Relaxed structures from a DFT study of the reaction O-H* + AlMe3 → O-AlMe2* + CH4 (first ligand exchange) on hydroxylated anatase TiO2(001), with 4.7 terminal OH per nm²

They can include metastable forms and reference structures, such as a clean host or a free molecule. Learned potentials proposed many of the starting structures, and made any amorphous part.

A slab (AlC3H21O78Ti36), relaxed in r2SCAN+rVV10 with the first 63 atoms held:
139
Lattice="11.3252 0 0 0 11.3252 0 0 0 27.5" pbc="T T F"
H 8.209 0.358 6
H 1.219 0.565 6.51
H 5.074 3.08 6.616
O 7.602 0.597 6.709
H 11.316 2.146 6.725
O 0.296 0.587 6.818
O 3.492 0.589 6.821
H 3.692 1.567 6.768
H 7.426 2.144 6.76
O 11.254 3.138 6.788
O 4.137 3.077 6.883
O 7.269 3.125 6.881
O 0.017 5.879 7.621
O 3.733 5.895 7.627
O 7.56 5.909 7.598
O 11.28 9.149 7.622
O 3.805 9.166 7.598
O 7.571 9.197 7.658
Ti 11.31 4.165 8.206
Ti 3.755 10.856 8.22
Ti 7.536 10.867 8.233
Ti 3.772 4.221 8.28
Ti 7.527 4.213 8.252
Ti 11.322 10.812 8.269
Ti -0.001 7.499 8.414
Ti 3.772 7.538 8.405
Ti 7.549 7.511 8.417
O 5.666 11.151 8.643
O 1.909 3.917 8.657
O 9.411 4.004 8.693
O 9.453 11.131 8.65
O 5.644 4.198 8.778
O 5.663 7.532 8.775
O 9.434 7.519 8.785
O 1.884 7.566 8.78
O 1.871 10.9 8.752
O 3.765 3.738 10.233
O 7.541 3.722 10.218
O 11.323 3.737 10.187
O 7.551 11.246 10.197
O 11.315 11.25 10.237
O 3.781 11.277 10.204
O 3.774 7.502 10.328
O 7.546 7.479 10.333
O 11.324 7.494 10.337
Ti 1.874 3.714 10.639
Ti 9.431 3.734 10.633
Ti 5.655 11.305 10.639
Ti 9.438 11.298 10.65
Ti 5.659 3.75 10.664
Ti 1.887 7.501 10.727
Ti 5.658 7.518 10.728
Ti 9.437 7.509 10.728
Ti 1.89 11.271 10.658
O 1.876 1.839 11.058
O 5.665 1.846 11.059
O 9.434 1.844 11.06
O 1.883 5.615 11.093
O 5.657 5.631 11.125
O 9.435 5.617 11.103
O 1.894 9.389 11.119
O 5.66 9.404 11.093
O 9.427 9.398 11.096
O 1.89 11.287 12.644
O 5.653 11.296 12.62
O 9.432 11.29 12.623
O 1.878 3.727 12.671
O 5.656 3.733 12.69
O 9.437 3.731 12.683
O 1.895 7.504 12.692
O 5.661 7.523 12.696
O 9.417 7.514 12.686
Ti 1.891 9.408 13.038
Ti 5.656 9.418 13.031
Ti 9.424 9.412 13.026
Ti 1.892 1.847 13.094
Ti 5.659 1.842 13.106
Ti 9.427 1.849 13.093
Ti 1.898 5.592 13.112
Ti 5.656 5.594 13.119
Ti 9.418 5.592 13.113
O 3.772 9.447 13.436
O 11.319 9.422 13.424
O 7.543 9.463 13.431
O 11.323 1.833 13.509
O 3.767 1.856 13.533
O 7.55 1.856 13.529
O 11.321 5.645 13.542
O 3.777 5.64 13.554
O 7.537 5.635 13.553
O 5.662 1.53 15.019
O 9.449 1.535 15.018
O 1.867 1.579 15.033
O 1.879 9.384 14.988
O 5.657 9.39 14.987
O 9.434 9.368 14.981
O 1.885 5.787 15.076
O 5.657 5.763 15.116
O 9.43 5.824 15.069
Ti 7.543 9.421 15.349
Ti 11.318 9.38 15.329
Ti 3.771 9.417 15.355
Ti 0.001 1.36 15.463
Ti 3.775 1.412 15.517
Ti 7.548 1.408 15.51
Ti 11.321 6.046 15.487
Ti 3.776 6.053 15.549
Ti 7.536 6.056 15.542
O 0.015 7.713 16.091
O 3.754 7.728 16.109
O 7.541 7.731 16.095
O 11.309 11.025 16.117
O 3.755 11.024 16.152
O 7.563 11.024 16.155
O 3.785 2.497 16.877
O 7.582 2.499 16.871
O 11.299 2.494 16.908
H 0.028 3.99 16.933
H 3.779 3.482 17.044
H 7.58 3.482 17.045
O 11.3 5.002 17.017
O 3.721 5.052 17.081
O 7.629 5.058 17.082
H 10.777 2.311 17.704
H 8.139 5.425 17.821
H 3.24 5.378 17.862
H 9.347 7.269 17.913
H 1.969 6.702 18.65
Al 11.038 5.451 18.871
C 9.67 6.895 18.89
H 9.533 3.298 19.054
H 2.21 5.089 19.4
C 1.561 5.975 19.367
H 10.085 7.772 19.402
H 8.765 6.641 19.458
H 11.182 2.941 19.62
C 10.401 3.711 19.588
H 1.653 6.444 20.351
H 10.067 3.824 20.625

A slab (AlC3H21O78Ti36), relaxed in r2SCAN+rVV10 with the first 63 atoms held:
139
Lattice="11.3252 0 0 0 11.3252 0 0 0 27.5" pbc="T T F"
H 8.209 0.358 6
H 1.219 0.565 6.51
H 5.074 3.08 6.616
O 7.602 0.597 6.709
H 11.316 2.146 6.725
O 0.296 0.587 6.818
O 3.492 0.589 6.821
H 3.692 1.567 6.768
H 7.426 2.144 6.76
O 11.254 3.138 6.788
O 4.137 3.077 6.883
O 7.269 3.125 6.881
O 0.017 5.879 7.621
O 3.733 5.895 7.627
O 7.56 5.909 7.598
O 11.28 9.149 7.622
O 3.805 9.166 7.598
O 7.571 9.197 7.658
Ti 11.31 4.165 8.206
Ti 3.755 10.856 8.22
Ti 7.536 10.867 8.233
Ti 3.772 4.221 8.28
Ti 7.527 4.213 8.252
Ti 11.322 10.812 8.269
Ti -0.001 7.499 8.414
Ti 3.772 7.538 8.405
Ti 7.549 7.511 8.417
O 5.666 11.151 8.643
O 1.909 3.917 8.657
O 9.411 4.004 8.693
O 9.453 11.131 8.65
O 5.644 4.198 8.778
O 5.663 7.532 8.775
O 9.434 7.519 8.785
O 1.884 7.566 8.78
O 1.871 10.9 8.752
O 3.765 3.738 10.233
O 7.541 3.722 10.218
O 11.323 3.737 10.187
O 7.551 11.246 10.197
O 11.315 11.25 10.237
O 3.781 11.277 10.204
O 3.774 7.502 10.328
O 7.546 7.479 10.333
O 11.324 7.494 10.337
Ti 1.874 3.714 10.639
Ti 9.431 3.734 10.633
Ti 5.655 11.305 10.639
Ti 9.438 11.298 10.65
Ti 5.659 3.75 10.664
Ti 1.887 7.501 10.727
Ti 5.658 7.518 10.728
Ti 9.437 7.509 10.728
Ti 1.89 11.271 10.658
O 1.876 1.839 11.058
O 5.665 1.846 11.059
O 9.434 1.844 11.06
O 1.883 5.615 11.093
O 5.657 5.631 11.125
O 9.435 5.617 11.103
O 1.894 9.389 11.119
O 5.66 9.404 11.093
O 9.427 9.398 11.096
O 1.89 11.292 12.647
O 5.655 11.29 12.614
O 9.428 11.295 12.635
O 1.868 3.718 12.67
O 5.664 3.725 12.694
O 9.443 3.725 12.68
O 1.894 7.507 12.693
O 5.654 7.521 12.692
O 9.431 7.514 12.684
Ti 1.891 9.407 13.038
Ti 5.657 9.412 13.031
Ti 9.422 9.414 13.026
Ti 1.889 1.848 13.102
Ti 5.656 1.839 13.089
Ti 9.426 1.863 13.093
Ti 1.895 5.591 13.109
Ti 5.664 5.597 13.125
Ti 9.429 5.601 13.116
O 3.772 9.429 13.437
O 7.543 9.406 13.428
O 11.32 9.416 13.421
O 3.767 1.844 13.533
O 7.552 1.819 13.51
O 11.312 1.811 13.542
O 0.004 5.63 13.536
O 3.774 5.616 13.542
O 7.548 5.615 13.557
O 5.672 1.497 15.001
O 5.655 9.428 14.986
O 9.436 9.412 14.977
O 1.878 9.452 14.989
O 1.878 1.652 15.064
O 9.414 1.685 15.083
O 1.888 5.826 15.063
O 5.648 5.842 15.08
O 9.455 5.872 15.052
Ti 11.316 9.428 15.324
Ti 3.771 9.433 15.355
Ti 7.543 9.387 15.353
Ti 0.001 1.434 15.503
Ti 3.782 1.42 15.518
Ti 7.547 1.381 15.486
Ti 0.003 6.09 15.49
Ti 3.78 6.079 15.523
Ti 7.556 6.053 15.546
O 0.033 7.768 16.069
O 3.738 7.757 16.106
O 7.539 7.767 16.136
O 7.57 11.045 16.128
O 11.289 11.095 16.107
O 3.757 11.051 16.159
O 3.949 2.492 16.9
O 7.303 2.471 16.951
O 0.007 2.563 16.951
H 3.865 3.486 17.011
H 7.575 4.034 17.038
H 0.048 4.078 16.972
O 3.751 5.036 17.023
O 7.61 5.025 16.958
O 0.013 5.089 17.036
H 6.427 2.406 17.362
H 10.924 2.385 17.813
H 3.283 5.345 17.823
H 9.105 7.029 18.36
H 2.205 6.648 18.64
H 10.495 8.071 18.672
Al 11.184 5.576 18.915
C 9.999 7.145 18.98
H 9.591 3.503 19.056
H 2.357 4.986 19.324
C 1.773 5.917 19.34
C 10.461 3.864 19.623
H 11.207 3.06 19.676
H 9.642 7.308 20.003
H 1.932 6.342 20.336
H 10.102 3.986 20.65

A slab (AlC3H21O78Ti36), relaxed in r2SCAN+rVV10 with the first 63 atoms held:
139
Lattice="11.3252 0 0 0 11.3252 0 0 0 27.5" pbc="T T F"
H 8.209 0.358 6
H 1.219 0.565 6.51
H 5.074 3.08 6.616
O 7.602 0.597 6.709
H 11.316 2.146 6.725
O 0.296 0.587 6.818
O 3.492 0.589 6.821
H 3.692 1.567 6.768
H 7.426 2.144 6.76
O 11.254 3.138 6.788
O 4.137 3.077 6.883
O 7.269 3.125 6.881
O 0.017 5.879 7.621
O 3.733 5.895 7.627
O 7.56 5.909 7.598
O 11.28 9.149 7.622
O 3.805 9.166 7.598
O 7.571 9.197 7.658
Ti 11.31 4.165 8.206
Ti 3.755 10.856 8.22
Ti 7.536 10.867 8.233
Ti 3.772 4.221 8.28
Ti 7.527 4.213 8.252
Ti 11.322 10.812 8.269
Ti -0.001 7.499 8.414
Ti 3.772 7.538 8.405
Ti 7.549 7.511 8.417
O 5.666 11.151 8.643
O 1.909 3.917 8.657
O 9.411 4.004 8.693
O 9.453 11.131 8.65
O 5.644 4.198 8.778
O 5.663 7.532 8.775
O 9.434 7.519 8.785
O 1.884 7.566 8.78
O 1.871 10.9 8.752
O 3.765 3.738 10.233
O 7.541 3.722 10.218
O 11.323 3.737 10.187
O 7.551 11.246 10.197
O 11.315 11.25 10.237
O 3.781 11.277 10.204
O 3.774 7.502 10.328
O 7.546 7.479 10.333
O 11.324 7.494 10.337
Ti 1.874 3.714 10.639
Ti 9.431 3.734 10.633
Ti 5.655 11.305 10.639
Ti 9.438 11.298 10.65
Ti 5.659 3.75 10.664
Ti 1.887 7.501 10.727
Ti 5.658 7.518 10.728
Ti 9.437 7.509 10.728
Ti 1.89 11.271 10.658
O 1.876 1.839 11.058
O 5.665 1.846 11.059
O 9.434 1.844 11.06
O 1.883 5.615 11.093
O 5.657 5.631 11.125
O 9.435 5.617 11.103
O 1.894 9.389 11.119
O 5.66 9.404 11.093
O 9.427 9.398 11.096
O 5.645 11.295 12.623
O 9.44 11.288 12.625
O 1.88 3.723 12.673
O 5.668 3.726 12.691
O 9.424 3.723 12.68
O 1.889 7.512 12.671
O 5.653 7.519 12.697
O 9.431 7.506 12.693
O 1.887 11.292 12.655
Ti 1.883 9.414 13.041
Ti 5.645 9.415 13.029
Ti 9.436 9.408 13.027
Ti 5.651 1.842 13.1
Ti 9.435 1.848 13.086
Ti 1.889 1.861 13.106
Ti 1.884 5.613 13.099
Ti 5.652 5.595 13.12
Ti 9.445 5.588 13.123
O 3.768 9.419 13.436
O 7.542 9.421 13.417
O 11.32 9.389 13.429
O 3.767 1.835 13.549
O 7.549 1.81 13.509
O 11.321 1.813 13.523
O 3.779 5.613 13.532
O 11.32 5.603 13.54
O 7.541 5.637 13.568
O 5.681 1.585 15.039
O 9.428 1.6 15.036
O 1.895 6.029 14.99
O 1.879 9.409 14.994
O 5.661 9.436 14.978
O 9.427 9.444 14.974
O 1.862 1.705 15.088
O 5.639 5.778 15.114
O 9.443 5.781 15.087
Ti 7.542 9.402 15.324
Ti 11.319 9.397 15.349
Ti 3.769 9.43 15.36
Ti 0.005 1.414 15.496
Ti 3.779 1.437 15.545
Ti 7.552 1.379 15.478
Ti 7.552 6.046 15.517
Ti 0.013 6.073 15.523
Ti 3.768 6.095 15.501
O 7.56 7.734 16.06
O 3.798 7.773 16.114
O 11.277 7.776 16.138
O 3.756 11.061 16.147
O 7.541 11.05 16.124
O 11.314 11.072 16.107
O 7.631 2.492 16.945
O 0.287 5.022 16.912
O 3.425 4.998 16.932
O 3.879 2.472 16.952
O 11.133 2.51 16.971
H 3.78 3.462 17.04
H 0.123 4.039 17.007
H 7.659 4.024 16.963
O 7.575 5.027 17.044
H 2.51 5.039 17.263
H 10.326 2.408 17.494
H 7.072 2.372 17.733
H 5.149 6.782 18.35
H 6.499 7.894 18.575
H 5.725 3.338 18.891
Al 7.313 5.446 18.947
H 9.609 6.642 18.942
C 6.053 6.963 18.939
H 9.836 4.953 19.367
C 6.543 3.702 19.529
C 9.168 5.811 19.504
H 7.285 2.899 19.643
H 5.71 7.165 19.961
H 6.093 3.806 20.522
H 9.23 6.085 20.563

A slab (AlC3H21O78Ti36), relaxed in r2SCAN+rVV10 with the first 63 atoms held:
139
Lattice="11.3252 0 0 0 11.3252 0 0 0 27.5" pbc="T T F"
H 8.209 0.358 6
H 1.219 0.565 6.51
H 5.074 3.08 6.616
O 7.602 0.597 6.709
H 11.316 2.146 6.725
O 0.296 0.587 6.818
O 3.492 0.589 6.821
H 3.692 1.567 6.768
H 7.426 2.144 6.76
O 11.254 3.138 6.788
O 4.137 3.077 6.883
O 7.269 3.125 6.881
O 0.017 5.879 7.621
O 3.733 5.895 7.627
O 7.56 5.909 7.598
O 11.28 9.149 7.622
O 3.805 9.166 7.598
O 7.571 9.197 7.658
Ti 11.31 4.165 8.206
Ti 3.755 10.856 8.22
Ti 7.536 10.867 8.233
Ti 3.772 4.221 8.28
Ti 7.527 4.213 8.252
Ti 11.322 10.812 8.269
Ti -0.001 7.499 8.414
Ti 3.772 7.538 8.405
Ti 7.549 7.511 8.417
O 9.453 11.131 8.65
O 5.666 11.151 8.643
O 1.91 3.917 8.657
O 9.411 4.004 8.693
O 5.644 4.198 8.778
O 5.663 7.532 8.775
O 9.434 7.519 8.785
O 1.884 7.566 8.78
O 1.871 10.9 8.752
O 3.765 3.738 10.233
O 7.541 3.722 10.218
O 11.323 3.737 10.187
O 7.551 11.246 10.197
O 11.315 11.25 10.237
O 3.781 11.277 10.204
O 3.774 7.502 10.328
O 7.546 7.479 10.333
O 11.324 7.494 10.337
Ti 1.874 3.714 10.639
Ti 9.431 3.734 10.633
Ti 5.655 11.305 10.639
Ti 9.438 11.298 10.65
Ti 5.659 3.75 10.664
Ti 1.887 7.501 10.727
Ti 5.658 7.518 10.728
Ti 9.437 7.51 10.728
Ti 1.89 11.271 10.658
O 1.876 1.839 11.058
O 5.665 1.846 11.06
O 9.434 1.844 11.06
O 1.883 5.615 11.093
O 5.657 5.632 11.125
O 9.435 5.617 11.103
O 1.894 9.389 11.119
O 5.66 9.404 11.093
O 9.427 9.398 11.096
O 1.874 11.284 12.647
O 5.666 11.294 12.629
O 9.433 11.292 12.636
O 1.881 3.714 12.672
O 5.659 3.723 12.692
O 9.43 3.721 12.678
O 1.887 7.503 12.685
O 5.655 7.524 12.686
O 9.432 7.511 12.682
Ti 1.875 9.405 13.036
Ti 5.665 9.417 13.027
Ti 9.431 9.415 13.029
Ti 1.867 1.847 13.097
Ti 5.668 1.852 13.099
Ti 9.43 1.866 13.097
Ti 1.876 5.595 13.11
Ti 5.669 5.605 13.119
Ti 9.435 5.604 13.122
O 3.77 9.403 13.43
O 7.546 9.38 13.429
O 11.319 9.368 13.432
O 3.771 1.801 13.526
O 7.551 1.806 13.534
O 11.313 1.811 13.532
O 3.772 5.602 13.54
O 11.324 5.587 13.548
O 7.543 5.596 13.554
O 1.895 5.927 15.038
O 9.436 5.934 15.039
O 1.885 9.46 14.992
O 5.655 9.459 14.981
O 9.431 9.466 14.982
O 1.881 1.661 15.052
O 5.657 1.677 15.059
O 9.432 1.721 15.086
O 5.646 5.927 15.051
Ti 3.77 9.436 15.332
Ti 7.546 9.409 15.349
Ti 11.316 9.404 15.35
Ti 3.769 1.436 15.483
Ti 7.552 1.433 15.531
Ti 11.311 1.431 15.526
Ti 3.773 6.117 15.481
Ti 7.551 6.08 15.531
Ti 11.32 6.077 15.526
O 0 7.798 16.142
O 3.763 7.787 16.111
O 7.54 7.804 16.143
O 3.779 11.102 16.106
O 7.532 11.094 16.116
O 11.321 11.093 16.108
H 3.782 3.497 16.94
O 0.02 5.016 16.911
O 3.773 4.988 16.925
O 7.547 5.017 16.911
O 0.072 2.449 17.05
O 3.751 2.482 17.013
O 7.491 2.453 17.051
H 0.023 4.029 17.058
H 7.541 4.03 17.057
H 0.552 2.067 17.804
H 7.032 2.085 17.826
H 3.501 5.215 17.826
H 1.79 0.287 18.07
H 5.757 0.56 18.371
Al 3.635 2.003 18.877
C 2.063 0.794 19.002
C 5.407 1.174 19.211
H 2.455 4.299 19.349
H 1.162 1.282 19.401
H 6.169 1.933 19.444
H 4.214 4.46 19.606
C 3.356 3.783 19.709
H 2.267 11.312 19.715
H 5.405 0.506 20.078
H 3.205 3.675 20.789

A slab (H12O78Ti36), relaxed in r2SCAN+rVV10 with the first 63 atoms held:
126
Lattice="11.3252 0 0 0 11.3252 0 0 0 27.5" pbc="T T F"
H 8.209 0.358 6
H 1.219 0.565 6.51
H 5.074 3.08 6.616
O 7.602 0.597 6.709
H 11.316 2.146 6.725
O 0.296 0.587 6.818
O 3.492 0.589 6.821
H 3.692 1.567 6.768
H 7.426 2.144 6.76
O 11.254 3.138 6.788
O 4.137 3.077 6.883
O 7.269 3.125 6.881
O 0.017 5.879 7.621
O 3.733 5.895 7.627
O 7.56 5.909 7.598
O 11.28 9.149 7.622
O 3.805 9.166 7.598
O 7.571 9.197 7.658
Ti 11.31 4.165 8.206
Ti 3.755 10.856 8.22
Ti 7.536 10.867 8.233
Ti 3.772 4.221 8.28
Ti 7.527 4.213 8.252
Ti 11.322 10.812 8.269
Ti -0.001 7.499 8.414
Ti 3.772 7.538 8.405
Ti 7.549 7.511 8.417
O 9.453 11.131 8.65
O 5.666 11.151 8.643
O 1.91 3.917 8.657
O 9.411 4.004 8.693
O 5.644 4.198 8.778
O 5.663 7.532 8.775
O 9.434 7.519 8.785
O 1.884 7.566 8.78
O 1.871 10.9 8.752
O 3.765 3.738 10.233
O 7.541 3.722 10.218
O 11.323 3.737 10.187
O 7.551 11.246 10.197
O 11.315 11.25 10.237
O 3.781 11.277 10.204
O 3.774 7.502 10.328
O 7.546 7.479 10.333
O 11.324 7.494 10.337
Ti 1.874 3.714 10.639
Ti 9.431 3.734 10.633
Ti 5.655 11.305 10.639
Ti 9.438 11.298 10.65
Ti 5.659 3.75 10.664
Ti 1.887 7.501 10.727
Ti 5.658 7.518 10.728
Ti 9.437 7.51 10.728
Ti 1.89 11.271 10.658
O 1.876 1.839 11.058
O 5.665 1.846 11.06
O 9.434 1.844 11.06
O 1.883 5.615 11.093
O 5.657 5.632 11.125
O 9.435 5.617 11.103
O 1.894 9.389 11.119
O 5.66 9.404 11.093
O 9.427 9.398 11.096
O 1.889 11.292 12.647
O 5.656 11.304 12.635
O 9.433 11.282 12.606
O 1.881 3.724 12.671
O 5.655 3.738 12.693
O 9.436 3.726 12.681
O 1.883 7.502 12.694
O 5.669 7.529 12.679
O 9.434 7.505 12.695
Ti 1.887 9.407 13.039
Ti 5.664 9.427 13.029
Ti 9.433 9.403 13.029
Ti 1.879 1.843 13.113
Ti 9.434 1.831 13.078
Ti 5.651 1.864 13.106
Ti 1.89 5.587 13.106
Ti 5.667 5.621 13.113
Ti 9.429 5.578 13.118
O 3.775 9.434 13.425
O 7.55 9.429 13.428
O 11.322 9.438 13.426
O 7.54 1.838 13.509
O 11.315 1.852 13.523
O 3.767 5.644 13.524
O 3.773 1.842 13.556
O 0 5.646 13.553
O 7.556 5.624 13.564
O 9.419 1.389 14.961
O 5.643 5.95 15.037
O 1.886 9.4 14.984
O 5.661 9.375 14.977
O 9.437 9.395 14.982
O 1.859 1.593 15.051
O 5.685 1.665 15.082
O 9.448 5.735 15.119
O 1.902 5.766 15.1
Ti 3.777 9.425 15.343
Ti 11.324 9.402 15.343
Ti 7.549 9.383 15.351
Ti 3.76 1.429 15.538
Ti 7.549 1.368 15.468
Ti 11.299 1.374 15.496
Ti 11.309 6.037 15.513
Ti 3.767 6.096 15.491
Ti 7.535 6.049 15.551
O 0.017 7.713 16.085
O 7.576 7.749 16.144
O 3.744 7.762 16.117
O 3.789 11.046 16.137
O 7.514 11.025 16.134
O 0.009 11.009 16.159
O 3.71 2.469 16.945
O 7.921 2.518 16.855
O 11.026 2.466 16.861
H 11.191 3.448 16.98
H 3.743 3.462 17.022
H 7.499 4.04 17.017
O 0.091 4.98 17.036
O 3.97 5.028 16.989
O 7.333 5.024 16.979
H 8.86 2.509 17.119
H 4.849 5.097 17.395
H 0.814 5.151 17.652

A slab (AlC2H17O78Ti36), relaxed in r2SCAN+rVV10 with the first 63 atoms held:
134
Lattice="11.3252 0 0 0 11.3252 0 0 0 27.5" pbc="T T F"
H 8.209 0.358 6
H 1.219 0.565 6.51
H 5.074 3.08 6.616
O 7.602 0.597 6.709
H 11.316 2.146 6.725
O 0.296 0.587 6.818
O 3.492 0.589 6.821
H 3.692 1.567 6.768
H 7.426 2.144 6.76
O 11.254 3.138 6.788
O 4.137 3.077 6.883
O 7.269 3.125 6.881
O 0.017 5.879 7.621
O 3.733 5.895 7.627
O 7.56 5.909 7.598
O 11.28 9.149 7.622
O 3.805 9.166 7.598
O 7.571 9.197 7.658
Ti 11.31 4.165 8.206
Ti 3.755 10.856 8.22
Ti 7.536 10.867 8.233
Ti 3.772 4.221 8.28
Ti 7.527 4.213 8.252
Ti 11.322 10.812 8.269
Ti -0.001 7.499 8.414
Ti 3.772 7.538 8.405
Ti 7.549 7.511 8.417
O 5.666 11.151 8.643
O 1.909 3.917 8.657
O 9.411 4.004 8.693
O 9.453 11.131 8.65
O 5.644 4.198 8.778
O 5.663 7.532 8.775
O 9.434 7.519 8.785
O 1.884 7.566 8.78
O 1.871 10.9 8.752
O 3.765 3.738 10.233
O 7.541 3.722 10.218
O 11.323 3.737 10.187
O 7.551 11.246 10.197
O 11.315 11.25 10.237
O 3.781 11.277 10.204
O 3.774 7.502 10.328
O 7.546 7.479 10.333
O 11.324 7.494 10.337
Ti 1.874 3.714 10.639
Ti 9.431 3.734 10.633
Ti 5.655 11.305 10.639
Ti 9.438 11.298 10.65
Ti 5.659 3.75 10.664
Ti 1.887 7.501 10.727
Ti 5.658 7.518 10.728
Ti 9.437 7.509 10.728
Ti 1.89 11.271 10.658
O 1.876 1.839 11.058
O 5.665 1.846 11.059
O 9.434 1.844 11.06
O 1.883 5.615 11.093
O 5.657 5.631 11.125
O 9.435 5.617 11.103
O 1.894 9.389 11.119
O 5.66 9.404 11.093
O 9.427 9.398 11.096
O 5.649 11.285 12.602
O 9.43 11.296 12.634
O 1.853 3.721 12.673
O 5.68 3.723 12.694
O 9.436 3.724 12.676
O 1.911 7.515 12.666
O 5.644 7.515 12.702
O 9.433 7.508 12.694
O 1.892 11.294 12.656
Ti 1.902 9.414 13.04
Ti 5.654 9.408 13.034
Ti 9.425 9.413 13.027
Ti 5.655 1.83 13.076
Ti 1.883 1.862 13.105
Ti 9.421 1.861 13.09
Ti 1.91 5.615 13.094
Ti 5.66 5.59 13.143
Ti 9.425 5.593 13.12
O 0.002 9.401 13.42
O 3.774 9.422 13.449
O 7.544 9.406 13.423
O 7.55 1.819 13.507
O 11.307 1.804 13.543
O 3.761 1.852 13.524
O 3.775 5.567 13.549
O 11.324 5.626 13.529
O 7.554 5.629 13.579
O 5.665 1.399 14.961
O 1.879 6.088 14.974
O 1.879 9.396 14.999
O 5.666 9.472 14.986
O 9.438 9.459 14.968
O 1.876 1.697 15.084
O 9.408 1.706 15.084
O 5.648 5.801 15.111
O 9.475 5.772 15.097
Ti 7.546 9.408 15.348
Ti 11.323 9.422 15.321
Ti 3.778 9.426 15.379
Ti 3.784 1.419 15.495
Ti 7.53 1.387 15.482
Ti 11.305 1.439 15.499
Ti 0.009 6.102 15.458
Ti 3.761 6.083 15.544
Ti 7.553 6.046 15.569
O 3.826 7.788 16.149
O 7.569 7.77 16.113
O 11.255 7.769 16.084
O 0.008 11.098 16.093
O 7.593 11.054 16.147
O 3.723 11.067 16.167
O 4.088 2.556 16.826
O 7.142 2.524 16.867
H 3.833 3.523 16.906
O 0.422 5.011 16.938
O 3.361 5.034 16.911
O 11.235 2.538 16.986
H 0.104 4.047 16.952
O 7.602 5.065 17.023
H 6.194 2.547 17.1
H 7.529 4.076 17.077
H 0.384 2.305 17.798
Al 1.945 5.185 18.068
H 1.815 7.763 18.065
H 2.183 2.651 18.69
C 1.869 6.979 18.824
C 1.874 3.574 19.194
H 2.754 7.19 19.432
H 0.997 7.102 19.474
H 0.882 3.42 19.635
H 2.558 3.676 20.043

A slab (AlC2H17O78Ti36), relaxed in r2SCAN+rVV10 with the first 63 atoms held:
134
Lattice="11.3252 0 0 0 11.3252 0 0 0 27.5" pbc="T T F"
H 8.209 0.358 6
H 1.219 0.565 6.51
H 5.074 3.08 6.616
O 7.602 0.597 6.709
H 11.316 2.146 6.725
O 0.296 0.587 6.818
O 3.492 0.589 6.821
H 3.692 1.567 6.768
H 7.426 2.144 6.76
O 11.254 3.138 6.788
O 4.137 3.077 6.883
O 7.269 3.125 6.881
O 0.017 5.879 7.621
O 3.733 5.895 7.627
O 7.56 5.909 7.598
O 11.28 9.149 7.622
O 3.805 9.166 7.598
O 7.571 9.197 7.658
Ti 11.31 4.165 8.206
Ti 3.755 10.856 8.22
Ti 7.536 10.867 8.233
Ti 3.772 4.221 8.28
Ti 7.527 4.213 8.252
Ti 11.322 10.812 8.269
Ti -0.001 7.499 8.414
Ti 3.772 7.538 8.405
Ti 7.549 7.511 8.417
O 5.666 11.151 8.643
O 1.909 3.917 8.657
O 9.411 4.004 8.693
O 9.453 11.131 8.65
O 5.644 4.198 8.778
O 5.663 7.532 8.775
O 9.434 7.519 8.785
O 1.884 7.566 8.78
O 1.871 10.9 8.752
O 3.765 3.738 10.233
O 7.541 3.722 10.218
O 11.323 3.737 10.187
O 7.551 11.246 10.197
O 11.315 11.25 10.237
O 3.781 11.277 10.204
O 3.774 7.502 10.328
O 7.546 7.479 10.333
O 11.324 7.494 10.337
Ti 1.874 3.714 10.639
Ti 9.431 3.734 10.633
Ti 5.655 11.305 10.639
Ti 9.438 11.298 10.65
Ti 5.659 3.75 10.664
Ti 1.887 7.501 10.727
Ti 5.658 7.518 10.728
Ti 9.437 7.509 10.728
Ti 1.89 11.271 10.658
O 1.876 1.839 11.058
O 5.665 1.846 11.059
O 9.434 1.844 11.06
O 1.883 5.615 11.093
O 5.657 5.631 11.125
O 9.435 5.617 11.103
O 1.894 9.389 11.119
O 5.66 9.404 11.093
O 9.427 9.398 11.096
O 5.65 11.285 12.601
O 9.431 11.296 12.634
O 1.854 3.721 12.673
O 5.682 3.723 12.695
O 9.437 3.724 12.676
O 1.912 7.515 12.666
O 5.645 7.516 12.701
O 9.434 7.508 12.694
O 1.893 11.294 12.656
Ti 1.903 9.414 13.04
Ti 5.655 9.409 13.034
Ti 9.425 9.413 13.027
Ti 5.655 1.83 13.076
Ti 1.883 1.861 13.105
Ti 9.421 1.861 13.091
Ti 1.912 5.615 13.094
Ti 5.661 5.591 13.142
Ti 9.426 5.592 13.12
O 0.003 9.401 13.42
O 3.774 9.421 13.449
O 7.544 9.406 13.423
O 7.551 1.82 13.507
O 11.31 1.803 13.544
O 3.762 1.853 13.524
O -0.001 5.625 13.529
O 3.776 5.567 13.548
O 7.556 5.629 13.579
O 5.666 1.396 14.96
O 1.879 6.088 14.974
O 1.88 9.396 14.999
O 5.666 9.472 14.986
O 9.439 9.46 14.968
O 1.878 1.694 15.084
O 9.409 1.708 15.085
O 5.649 5.806 15.11
O 9.477 5.773 15.098
Ti 7.546 9.409 15.348
Ti 11.323 9.421 15.32
Ti 3.779 9.426 15.38
Ti 3.785 1.417 15.495
Ti 7.531 1.388 15.482
Ti 11.307 1.438 15.499
Ti 0.01 6.102 15.458
Ti 3.763 6.084 15.543
Ti 7.554 6.047 15.57
O 7.57 7.771 16.113
O 11.255 7.769 16.084
O 0.008 11.098 16.092
O 7.594 11.054 16.148
O 3.826 7.789 16.15
O 3.721 11.066 16.17
O 4.088 2.556 16.825
O 7.14 2.528 16.862
H 3.834 3.523 16.904
O 0.423 5.012 16.941
O 3.364 5.034 16.91
O 11.245 2.535 16.989
H 0.107 4.048 16.955
O 7.602 5.067 17.023
H 6.192 2.55 17.096
H 7.529 4.077 17.075
H 0.415 2.303 17.788
Al 1.95 5.188 18.067
H 1.779 7.763 18.062
H 2.196 2.657 18.699
C 1.881 6.984 18.821
C 1.883 3.58 19.199
H 2.79 7.212 19.386
H 1.039 7.096 19.511
H 0.891 3.425 19.639
H 2.566 3.689 20.047
